Relaxed crystal structures

Ti3RuPd4 (P4/mmm), relaxed in r2SCAN:
{"group": "P4/mmm", "cell": {"a": 3.181, "c": 11.874}, "sites": [["Ti", "1a", 0, 0, 0], ["Ti", "2h", 0.5, 0.5, 0.3708], ["Ru", "1b", 0, 0, 0.5], ["Pd", "2g", 0, 0, 0.2591], ["Pd", "2h", 0.5, 0.5, 0.117]]}

Ti4RuHg (P4/mmm), relaxed in r2SCAN:
{"group": "P4/mmm", "cell": {"a": 3.064, "c": 10.651}, "sites": [["Ti", "2g", 0, 0, 0.3129], ["Ti", "2h", 0.5, 0.5, 0.1432], ["Ru", "1a", 0, 0, 0], ["Hg", "1d", 0.5, 0.5, 0.5]]}

Ti4RuHg (P4/mmm), relaxed in PBEsol:
{"group": "P4/mmm", "cell": {"a": 3.033, "c": 10.595}, "sites": [["Ti", "2g", 0, 0, 0.3121], ["Ti", "2h", 0.5, 0.5, 0.1434], ["Ru", "1a", 0, 0, 0], ["Hg", "1d", 0.5, 0.5, 0.5]]}

Ti4RuAg (P4/mmm), relaxed in r2SCAN:
{"group": "P4/mmm", "cell": {"a": 3.026, "c": 10.619}, "sites": [["Ti", "2g", 0, 0, 0.316], ["Ti", "2h", 0.5, 0.5, 0.1449], ["Ru", "1a", 0, 0, 0], ["Ag", "1d", 0.5, 0.5, 0.5]]}

Ti2V2Ru (I4/mmm), relaxed in r2SCAN:
{"group": "I4/mmm", "cell": {"a": 3.081, "c": 15.605}, "sites": [["Ti", "4e", 0, 0, 0.4026], ["V", "4e", 0, 0, 0.2027], ["Ru", "2a", 0, 0, 0]]}

HfTi3Ru4 (R-3m), relaxed in r2SCAN:
{"group": "R-3m", "cell": {"a": 4.397, "c": 21.574}, "sites": [["Ti", "3a", 0, 0, 0], ["Ti", "6c", 0, 0, 0.2522], ["Ru", "6c", 0, 0, 0.1227], ["Ru", "6c", 0, 0, 0.3731], ["Hf", "3b", 0, 0, 0.5]]}
